Relaxed structures from a DFT study of the coherent interface of Cu(111) with Ru(0001)

They can include metastable forms and reference structures, such as a clean host or a free molecule. Learned potentials proposed many of the starting structures, and made any amorphous part.

A slab (Cu84Ru48), relaxed in r2SCAN with the first 24 atoms held:
132
Lattice="7.5846 4.379 0 -7.5846 4.379 0 0 0 35.6022" pbc="T T F"
Ru -1.227 1.471 13.563
Ru 1.301 1.471 13.563
Ru -3.755 5.85 13.563
Ru -1.227 5.85 13.563
Ru 1.301 5.85 13.563
Ru 3.829 5.85 13.563
Ru -5.019 3.662 14.322
Ru -2.491 3.662 14.322
Ru 0.037 3.662 14.322
Ru 2.565 3.662 14.322
Ru 5.093 3.662 14.322
Ru 0.037 8.041 14.322
Cu -2.491 1.46 15.994
Cu 0.037 1.46 15.994
Cu -5.019 5.839 15.994
Cu -2.491 5.839 15.994
Cu 0.037 5.839 15.994
Cu 2.565 5.839 15.994
Cu -6.283 3.635 16.529
Cu -3.755 3.635 16.529
Cu -1.227 3.635 16.529
Cu 1.301 3.635 16.529
Cu 3.829 3.635 16.529
Cu -1.227 8.014 16.529
Ru -2.491 1.473 6.549
Ru 0.037 1.473 6.549
Ru -5.019 5.852 6.549
Ru -2.491 5.852 6.549
Ru 0.037 5.852 6.549
Ru 2.565 5.852 6.549
Ru -6.283 3.663 7.253
Ru -3.755 3.663 7.253
Ru -1.227 3.663 7.253
Ru 1.301 3.663 7.253
Ru 3.829 3.663 7.253
Ru -1.227 8.042 7.253
Ru -1.227 1.473 8.805
Ru 1.301 1.473 8.805
Ru -3.755 5.852 8.805
Ru -1.227 5.852 8.805
Ru 1.301 5.852 8.805
Ru 3.829 5.852 8.805
Ru -5.019 3.663 9.615
Ru -2.491 3.663 9.615
Ru 0.037 3.663 9.615
Ru 2.565 3.663 9.615
Ru 5.093 3.663 9.615
Ru 0.037 8.041 9.615
Ru -2.491 1.473 11.22
Ru 0.037 1.473 11.22
Ru -5.019 5.852 11.22
Ru -2.491 5.852 11.22
Ru 0.037 5.852 11.22
Ru 2.565 5.852 11.22
Ru -6.283 3.662 12.011
Ru -3.755 3.662 12.011
Ru -1.227 3.662 12.011
Ru 1.301 3.662 12.011
Ru 3.829 3.662 12.011
Ru -1.227 8.041 12.011
Cu -1.227 0.96 18.314
Cu 1.301 0.96 18.314
Cu -3.755 5.339 18.314
Cu -1.227 5.339 18.314
Cu 1.301 5.339 18.314
Cu 3.829 5.339 18.314
Cu -5.019 3.097 18.514
Cu -2.491 3.097 18.514
Cu 0.037 3.097 18.514
Cu 2.565 3.097 18.514
Cu 5.093 3.097 18.514
Cu 0.037 7.476 18.514
Cu 0.037 0.237 20.458
Cu -3.755 2.398 20.518
Cu -1.227 2.398 20.518
Cu 1.301 2.398 20.518
Cu 3.829 2.398 20.518
Cu -5.019 4.616 20.458
Cu -2.491 4.616 20.458
Cu 0.037 4.616 20.458
Cu 2.565 4.616 20.458
Cu 5.093 4.616 20.458
Cu -1.227 6.777 20.518
Cu 1.301 6.777 20.518
Cu -6.283 3.881 22.542
Cu -3.755 3.881 22.542
Cu -1.227 3.881 22.542
Cu 1.301 3.881 22.542
Cu 3.829 3.881 22.542
Cu 6.358 3.881 22.542
Cu -2.491 1.682 22.563
Cu 0.037 1.682 22.563
Cu 2.565 1.682 22.563
Cu -2.491 6.061 22.563
Cu 0.037 6.061 22.563
Cu 2.565 6.061 22.563
Cu -1.227 0.96 24.618
Cu 1.301 0.96 24.618
Cu -5.019 3.151 24.61
Cu -2.491 3.151 24.61
Cu 0.037 3.151 24.61
Cu 2.565 3.151 24.61
Cu 5.093 3.151 24.61
Cu -3.755 5.339 24.618
Cu -1.227 5.339 24.618
Cu 1.301 5.339 24.618
Cu 3.829 5.339 24.618
Cu 0.037 7.53 24.61
Cu 0.037 0.232 26.673
Cu -3.755 2.422 26.671
Cu -1.227 2.422 26.671
Cu 1.301 2.422 26.671
Cu 3.829 2.422 26.671
Cu -5.019 4.611 26.673
Cu -2.491 4.611 26.673
Cu 0.037 4.611 26.673
Cu 2.565 4.611 26.673
Cu 5.093 4.611 26.673
Cu -1.227 6.801 26.671
Cu 1.301 6.801 26.671
Cu -2.491 1.692 28.712
Cu 0.037 1.692 28.712
Cu 2.565 1.692 28.712
Cu -6.283 3.881 28.713
Cu -3.755 3.881 28.713
Cu -1.227 3.881 28.713
Cu 1.301 3.881 28.713
Cu 3.829 3.881 28.713
Cu 6.358 3.881 28.713
Cu -2.491 6.071 28.712
Cu 0.037 6.071 28.712
Cu 2.565 6.071 28.712

A slab (Cu84Ru48, net moment 3.4 μB), relaxed in r2SCAN with the first 24 atoms held:
132
Lattice="7.5846 4.379 0 -7.5846 4.379 0 0 0 35.6022" pbc="T T F"
Ru -1.227 1.471 13.563
Ru 1.301 1.471 13.563
Ru -3.756 5.85 13.563
Ru -1.227 5.85 13.563
Ru 1.301 5.85 13.563
Ru 3.829 5.85 13.563
Ru -5.02 3.662 14.322
Ru -2.492 3.662 14.322
Ru 0.037 3.662 14.322
Ru 2.565 3.662 14.322
Ru 5.093 3.662 14.322
Ru 0.037 8.041 14.322
Cu -2.492 1.46 15.994
Cu 0.037 1.46 15.994
Cu -5.02 5.839 15.994
Cu -2.492 5.839 15.994
Cu 0.037 5.839 15.994
Cu 2.565 5.839 15.994
Cu -6.284 3.635 16.529
Cu -3.756 3.635 16.529
Cu -1.227 3.635 16.529
Cu 1.301 3.635 16.529
Cu 3.829 3.635 16.529
Cu -1.227 8.014 16.529
Ru -2.492 1.472 6.544
Ru 0.037 1.472 6.544
Ru -5.02 5.851 6.544
Ru -2.492 5.851 6.544
Ru 0.037 5.851 6.544
Ru 2.565 5.851 6.544
Ru -6.284 3.663 7.257
Ru -3.756 3.663 7.257
Ru -1.227 3.663 7.257
Ru 1.301 3.663 7.257
Ru 3.829 3.663 7.257
Ru -1.227 8.042 7.257
Ru -1.227 1.473 8.805
Ru 1.301 1.473 8.805
Ru -3.756 5.852 8.805
Ru -1.227 5.852 8.805
Ru 1.301 5.852 8.805
Ru 3.829 5.852 8.805
Ru -5.02 3.663 9.615
Ru -2.492 3.663 9.615
Ru 0.037 3.663 9.615
Ru 2.565 3.663 9.615
Ru 5.093 3.663 9.615
Ru 0.037 8.042 9.615
Ru -2.492 1.472 11.218
Ru 0.037 1.472 11.218
Ru -5.02 5.851 11.218
Ru -2.492 5.851 11.218
Ru 0.037 5.851 11.218
Ru 2.565 5.851 11.218
Ru -6.284 3.662 12.011
Ru -3.756 3.662 12.011
Ru -1.227 3.662 12.011
Ru 1.301 3.662 12.011
Ru 3.829 3.662 12.011
Ru -1.227 8.041 12.011
Cu -1.227 0.954 18.315
Cu 1.301 0.954 18.315
Cu -3.756 5.333 18.315
Cu -1.227 5.333 18.315
Cu 1.301 5.333 18.315
Cu 3.829 5.333 18.315
Cu -5.02 3.092 18.513
Cu -2.492 3.092 18.513
Cu 0.037 3.092 18.513
Cu 2.565 3.092 18.513
Cu 5.093 3.092 18.513
Cu 0.037 7.471 18.513
Cu 0.037 0.229 20.458
Cu -3.756 2.39 20.517
Cu -1.227 2.39 20.517
Cu 1.301 2.39 20.517
Cu 3.829 2.39 20.517
Cu -5.02 4.608 20.458
Cu -2.492 4.608 20.458
Cu 0.037 4.608 20.458
Cu 2.565 4.608 20.458
Cu 5.093 4.608 20.458
Cu -1.227 6.769 20.517
Cu 1.301 6.769 20.517
Cu -6.284 3.871 22.541
Cu -3.756 3.871 22.541
Cu -1.227 3.871 22.541
Cu 1.301 3.871 22.541
Cu 3.829 3.871 22.541
Cu 6.357 3.871 22.541
Cu -2.492 1.673 22.561
Cu 0.037 1.673 22.561
Cu 2.565 1.673 22.561
Cu -2.492 6.052 22.561
Cu 0.037 6.052 22.561
Cu 2.565 6.052 22.561
Cu -1.227 0.949 24.616
Cu 1.301 0.949 24.616
Cu -5.02 3.141 24.609
Cu -2.492 3.141 24.609
Cu 0.037 3.141 24.609
Cu 2.565 3.141 24.609
Cu 5.093 3.141 24.609
Cu -3.756 5.328 24.616
Cu -1.227 5.328 24.616
Cu 1.301 5.328 24.616
Cu 3.829 5.328 24.616
Cu 0.037 7.52 24.609
Cu 0.037 0.22 26.671
Cu -3.756 2.411 26.669
Cu -1.227 2.411 26.669
Cu 1.301 2.411 26.669
Cu 3.829 2.411 26.669
Cu -5.02 4.599 26.671
Cu -2.492 4.599 26.671
Cu 0.037 4.599 26.671
Cu 2.565 4.599 26.671
Cu 5.093 4.599 26.671
Cu -1.227 6.79 26.669
Cu 1.301 6.79 26.669
Cu -2.492 1.68 28.711
Cu 0.037 1.68 28.711
Cu 2.565 1.68 28.711
Cu -6.284 3.869 28.712
Cu -3.756 3.869 28.712
Cu -1.227 3.869 28.712
Cu 1.301 3.869 28.712
Cu 3.829 3.869 28.712
Cu 6.357 3.869 28.712
Cu -2.492 6.059 28.711
Cu 0.037 6.059 28.711
Cu 2.565 6.059 28.711

A slab (Cu84Ru48), relaxed in r2SCAN with the first 24 atoms held:
132
Lattice="7.5846 4.379 0 -7.5846 4.379 0 0 0 35.4976" pbc="T T F"
Ru -1.226 1.471 15.769
Ru 1.302 1.471 15.769
Ru -3.755 5.85 15.769
Ru -1.226 5.85 15.769
Ru 1.302 5.85 15.769
Ru 3.83 5.85 15.769
Ru -5.019 3.662 16.528
Ru -2.491 3.662 16.528
Ru 0.038 3.662 16.528
Ru 2.566 3.662 16.528
Ru 5.094 3.662 16.528
Ru 0.038 8.041 16.528
Cu -2.491 1.46 18.201
Cu 0.038 1.46 18.201
Cu -5.019 5.839 18.201
Cu -2.491 5.839 18.201
Cu 0.038 5.839 18.201
Cu 2.566 5.839 18.201
Cu -6.283 3.635 18.735
Cu -3.755 3.635 18.735
Cu -1.226 3.635 18.735
Cu 1.302 3.635 18.735
Cu 3.83 3.635 18.735
Cu -1.226 8.014 18.735
Cu -1.226 1.475 6.478
Cu 1.302 1.475 6.478
Cu -3.755 5.854 6.478
Cu -1.226 5.854 6.478
Cu 1.302 5.854 6.478
Cu 3.83 5.854 6.478
Cu -5.019 3.664 7.134
Cu -2.491 3.664 7.134
Cu 0.038 3.664 7.134
Cu 2.566 3.664 7.134
Cu 5.094 3.664 7.134
Cu 0.038 8.043 7.134
Ru -2.491 1.474 8.686
Ru 0.038 1.474 8.686
Ru -5.019 5.853 8.686
Ru -2.491 5.853 8.686
Ru 0.038 5.853 8.686
Ru 2.566 5.853 8.686
Ru -6.283 3.665 9.495
Ru -3.755 3.665 9.495
Ru -1.226 3.665 9.495
Ru 1.302 3.665 9.495
Ru 3.83 3.665 9.495
Ru -1.226 8.044 9.495
Ru -1.226 1.476 11.002
Ru 1.302 1.476 11.002
Ru -3.755 5.854 11.002
Ru -1.226 5.854 11.002
Ru 1.302 5.854 11.002
Ru 3.83 5.854 11.002
Ru -5.019 3.664 11.821
Ru -2.491 3.664 11.821
Ru 0.038 3.664 11.821
Ru 2.566 3.664 11.821
Ru 5.094 3.664 11.821
Ru 0.038 8.043 11.821
Ru -2.491 1.473 13.425
Ru 0.038 1.473 13.425
Ru -5.019 5.852 13.425
Ru -2.491 5.852 13.425
Ru 0.038 5.852 13.425
Ru 2.566 5.852 13.425
Ru -6.283 3.663 14.223
Ru -3.755 3.663 14.223
Ru -1.226 3.663 14.223
Ru 1.302 3.663 14.223
Ru 3.83 3.663 14.223
Ru -1.226 8.042 14.223
Cu -1.226 0.974 20.513
Cu 1.302 0.974 20.513
Cu -3.755 5.353 20.513
Cu -1.226 5.353 20.513
Cu 1.302 5.353 20.513
Cu 3.83 5.353 20.513
Cu -5.019 3.113 20.723
Cu -2.491 3.113 20.723
Cu 0.038 3.113 20.723
Cu 2.566 3.113 20.723
Cu 5.094 3.113 20.723
Cu 0.038 7.492 20.723
Cu 0.038 0.258 22.666
Cu -3.755 2.418 22.73
Cu -1.226 2.418 22.73
Cu 1.302 2.418 22.73
Cu 3.83 2.418 22.73
Cu -5.019 4.637 22.666
Cu -2.491 4.637 22.666
Cu 0.038 4.637 22.666
Cu 2.566 4.637 22.666
Cu 5.094 4.637 22.666
Cu -1.226 6.797 22.73
Cu 1.302 6.797 22.73
Cu -6.283 3.903 24.748
Cu -3.755 3.903 24.748
Cu -1.226 3.903 24.748
Cu 1.302 3.903 24.748
Cu 3.83 3.903 24.748
Cu 6.358 3.903 24.748
Cu -2.491 1.703 24.77
Cu 0.038 1.703 24.77
Cu 2.566 1.703 24.77
Cu -2.491 6.082 24.77
Cu 0.038 6.082 24.77
Cu 2.566 6.082 24.77
Cu -1.226 0.98 26.822
Cu 1.302 0.98 26.822
Cu -5.019 3.172 26.814
Cu -2.491 3.172 26.814
Cu 0.038 3.172 26.814
Cu 2.566 3.172 26.814
Cu 5.094 3.172 26.814
Cu -3.755 5.359 26.822
Cu -1.226 5.359 26.822
Cu 1.302 5.359 26.822
Cu 3.83 5.359 26.822
Cu 0.038 7.551 26.814
Cu 0.038 0.251 28.86
Cu -3.755 2.443 28.858
Cu -1.226 2.443 28.858
Cu 1.302 2.443 28.858
Cu 3.83 2.443 28.858
Cu -5.019 4.63 28.86
Cu -2.491 4.63 28.86
Cu 0.038 4.63 28.86
Cu 2.566 4.63 28.86
Cu 5.094 4.63 28.86
Cu -1.226 6.822 28.858
Cu 1.302 6.822 28.858

A slab (Cu84Ru48), relaxed in r2SCAN with the first 24 atoms held:
132
Lattice="7.5846 4.379 0 -7.5846 4.379 0 0 0 34.8866" pbc="T T F"
Ru -1.228 1.471 12.847
Ru 1.3 1.471 12.847
Ru -3.756 5.85 12.847
Ru -1.228 5.85 12.847
Ru 1.3 5.85 12.847
Ru 3.829 5.85 12.847
Ru -5.02 3.662 13.606
Ru -2.492 3.662 13.606
Ru 0.036 3.662 13.606
Ru 2.564 3.662 13.606
Ru 5.093 3.662 13.606
Ru 0.036 8.041 13.606
Cu -2.492 1.46 15.278
Cu 0.036 1.46 15.278
Cu -5.02 5.839 15.278
Cu -2.492 5.839 15.278
Cu 0.036 5.839 15.278
Cu 2.564 5.839 15.278
Cu -6.284 3.635 15.813
Cu -3.756 3.635 15.813
Cu -1.228 3.635 15.813
Cu 1.3 3.635 15.813
Cu 3.829 3.635 15.813
Cu -1.228 8.014 15.813
Ru -2.492 1.483 5.833
Ru 0.036 1.483 5.833
Ru 2.564 1.483 5.833
Ru -2.492 5.862 5.833
Ru 0.036 5.862 5.833
Ru 2.564 5.862 5.833
Ru -6.284 3.673 6.537
Ru -3.756 3.673 6.537
Ru -1.228 3.673 6.537
Ru 1.3 3.673 6.537
Ru 3.829 3.673 6.537
Ru 6.357 3.673 6.537
Ru -1.228 1.481 8.09
Ru 1.3 1.481 8.09
Ru -3.756 5.86 8.09
Ru -1.228 5.86 8.09
Ru 1.3 5.86 8.09
Ru 3.829 5.86 8.09
Ru -5.02 3.669 8.899
Ru -2.492 3.669 8.899
Ru 0.036 3.669 8.899
Ru 2.564 3.669 8.899
Ru 5.093 3.669 8.899
Ru 0.036 8.048 8.899
Ru -2.492 1.476 10.504
Ru 0.036 1.476 10.504
Ru -5.02 5.855 10.504
Ru -2.492 5.855 10.504
Ru 0.036 5.855 10.504
Ru 2.564 5.855 10.504
Ru -6.284 3.664 11.295
Ru -3.756 3.664 11.295
Ru -1.228 3.664 11.295
Ru 1.3 3.664 11.295
Ru 3.829 3.664 11.295
Ru -1.228 8.043 11.295
Cu -1.228 0.949 17.601
Cu 1.3 0.949 17.601
Cu -3.756 5.328 17.601
Cu -1.228 5.328 17.601
Cu 1.3 5.328 17.601
Cu 3.829 5.328 17.601
Cu -5.02 3.086 17.796
Cu -2.492 3.086 17.796
Cu 0.036 3.086 17.796
Cu 2.564 3.086 17.796
Cu 5.093 3.086 17.796
Cu 0.036 7.465 17.796
Cu 0.036 0.222 19.743
Cu -5.02 4.6 19.743
Cu -2.492 4.6 19.743
Cu 0.036 4.6 19.743
Cu 2.564 4.6 19.743
Cu 5.093 4.6 19.743
Cu -3.756 2.383 19.801
Cu -1.228 2.383 19.801
Cu 1.3 2.383 19.801
Cu 3.829 2.383 19.801
Cu -1.228 6.762 19.801
Cu 1.3 6.762 19.801
Cu -2.492 1.665 21.846
Cu 0.036 1.665 21.846
Cu 2.564 1.665 21.846
Cu -6.284 3.863 21.826
Cu -3.756 3.863 21.826
Cu -1.228 3.863 21.826
Cu 1.3 3.863 21.826
Cu 3.829 3.863 21.826
Cu 6.357 3.863 21.826
Cu -2.492 6.044 21.846
Cu 0.036 6.044 21.846
Cu 2.564 6.044 21.846
Cu -1.228 0.94 23.901
Cu 1.3 0.94 23.901
Cu -5.02 3.132 23.893
Cu -2.492 3.132 23.893
Cu 0.036 3.132 23.893
Cu 2.564 3.132 23.893
Cu 5.093 3.132 23.893
Cu -3.756 5.319 23.901
Cu -1.228 5.319 23.901
Cu 1.3 5.319 23.901
Cu 3.829 5.319 23.901
Cu 0.036 7.511 23.893
Cu 0.036 0.211 25.956
Cu -3.756 2.401 25.954
Cu -1.228 2.401 25.954
Cu 1.3 2.401 25.954
Cu 3.829 2.401 25.954
Cu -5.02 4.59 25.956
Cu -2.492 4.59 25.956
Cu 0.036 4.59 25.956
Cu 2.564 4.59 25.956
Cu 5.093 4.59 25.956
Cu -1.228 6.78 25.954
Cu 1.3 6.78 25.954
Cu -2.492 1.671 27.995
Cu 0.036 1.671 27.995
Cu 2.564 1.671 27.995
Cu -6.284 3.86 27.996
Cu -3.756 3.86 27.996
Cu -1.228 3.86 27.996
Cu 1.3 3.86 27.996
Cu 3.829 3.86 27.996
Cu 6.357 3.86 27.996
Cu -2.492 6.05 27.995
Cu 0.036 6.05 27.995
Cu 2.564 6.05 27.995

A slab (Cu84Ru48, net moment 3.4 μB), relaxed in r2SCAN with the first 24 atoms held:
132
Lattice="7.5846 4.379 0 -7.5846 4.379 0 0 0 34.8866" pbc="T T F"
Ru -1.228 1.471 12.847
Ru 1.3 1.471 12.847
Ru -3.756 5.85 12.847
Ru -1.228 5.85 12.847
Ru 1.3 5.85 12.847
Ru 3.828 5.85 12.847
Ru -5.02 3.662 13.606
Ru -2.492 3.662 13.606
Ru 0.036 3.662 13.606
Ru 2.564 3.662 13.606
Ru 5.092 3.662 13.606
Ru 0.036 8.041 13.606
Cu -2.492 1.46 15.278
Cu 0.036 1.46 15.278
Cu -5.02 5.839 15.278
Cu -2.492 5.839 15.278
Cu 0.036 5.839 15.278
Cu 2.564 5.839 15.278
Cu -6.284 3.635 15.813
Cu -3.756 3.635 15.813
Cu -1.228 3.635 15.813
Cu 1.3 3.635 15.813
Cu 3.828 3.635 15.813
Cu -1.228 8.014 15.813
Ru -2.492 1.472 5.828
Ru 0.036 1.472 5.828
Ru -5.02 5.851 5.828
Ru -2.492 5.851 5.828
Ru 0.036 5.851 5.828
Ru 2.564 5.851 5.828
Ru -6.284 3.662 6.541
Ru -3.756 3.662 6.541
Ru -1.228 3.662 6.541
Ru 1.3 3.662 6.541
Ru 3.828 3.662 6.541
Ru -1.228 8.041 6.541
Ru -1.228 1.473 8.089
Ru 1.3 1.473 8.089
Ru -3.756 5.852 8.089
Ru -1.228 5.852 8.089
Ru 1.3 5.852 8.089
Ru 3.828 5.852 8.089
Ru -5.02 3.662 8.9
Ru -2.492 3.662 8.9
Ru 0.036 3.662 8.9
Ru 2.564 3.662 8.9
Ru 5.092 3.662 8.9
Ru 0.036 8.041 8.9
Ru -2.492 1.472 10.503
Ru 0.036 1.472 10.503
Ru -5.02 5.851 10.503
Ru -2.492 5.851 10.503
Ru 0.036 5.851 10.503
Ru 2.564 5.851 10.503
Ru -6.284 3.662 11.295
Ru -3.756 3.662 11.295
Ru -1.228 3.662 11.295
Ru 1.3 3.662 11.295
Ru 3.828 3.662 11.295
Ru -1.228 8.041 11.295
Cu -1.228 0.949 17.601
Cu 1.3 0.949 17.601
Cu -3.756 5.328 17.601
Cu -1.228 5.328 17.601
Cu 1.3 5.328 17.601
Cu 3.828 5.328 17.601
Cu -5.02 3.086 17.796
Cu -2.492 3.086 17.796
Cu 0.036 3.086 17.796
Cu 2.564 3.086 17.796
Cu 5.092 3.086 17.796
Cu 0.036 7.465 17.796
Cu 0.036 0.221 19.743
Cu -5.02 4.6 19.743
Cu -2.492 4.6 19.743
Cu 0.036 4.6 19.743
Cu 2.564 4.6 19.743
Cu 5.092 4.6 19.743
Cu -3.756 2.383 19.801
Cu -1.228 2.383 19.801
Cu 1.3 2.383 19.801
Cu 3.828 2.383 19.801
Cu -1.228 6.762 19.801
Cu 1.3 6.762 19.801
Cu -2.492 1.664 21.846
Cu 0.036 1.664 21.846
Cu 2.564 1.664 21.846
Cu -6.284 3.863 21.826
Cu -3.756 3.863 21.826
Cu -1.228 3.863 21.826
Cu 1.3 3.863 21.826
Cu 3.828 3.863 21.826
Cu 6.357 3.863 21.826
Cu -2.492 6.043 21.846
Cu 0.036 6.043 21.846
Cu 2.564 6.043 21.846
Cu -1.228 0.939 23.901
Cu 1.3 0.939 23.901
Cu -5.02 3.131 23.893
Cu -2.492 3.131 23.893
Cu 0.036 3.131 23.893
Cu 2.564 3.131 23.893
Cu 5.092 3.131 23.893
Cu -3.756 5.318 23.901
Cu -1.228 5.318 23.901
Cu 1.3 5.318 23.901
Cu 3.828 5.318 23.901
Cu 0.036 7.51 23.893
Cu 0.036 0.21 25.956
Cu -3.756 2.4 25.954
Cu -1.228 2.4 25.954
Cu 1.3 2.4 25.954
Cu 3.828 2.4 25.954
Cu -5.02 4.589 25.956
Cu -2.492 4.589 25.956
Cu 0.036 4.589 25.956
Cu 2.564 4.589 25.956
Cu 5.092 4.589 25.956
Cu -1.228 6.779 25.954
Cu 1.3 6.779 25.954
Cu -2.492 1.67 27.995
Cu 0.036 1.67 27.995
Cu 2.564 1.67 27.995
Cu -6.284 3.859 27.996
Cu -3.756 3.859 27.996
Cu -1.228 3.859 27.996
Cu 1.3 3.859 27.996
Cu 3.828 3.859 27.996
Cu 6.357 3.859 27.996
Cu -2.492 6.049 27.995
Cu 0.036 6.049 27.995
Cu 2.564 6.049 27.995
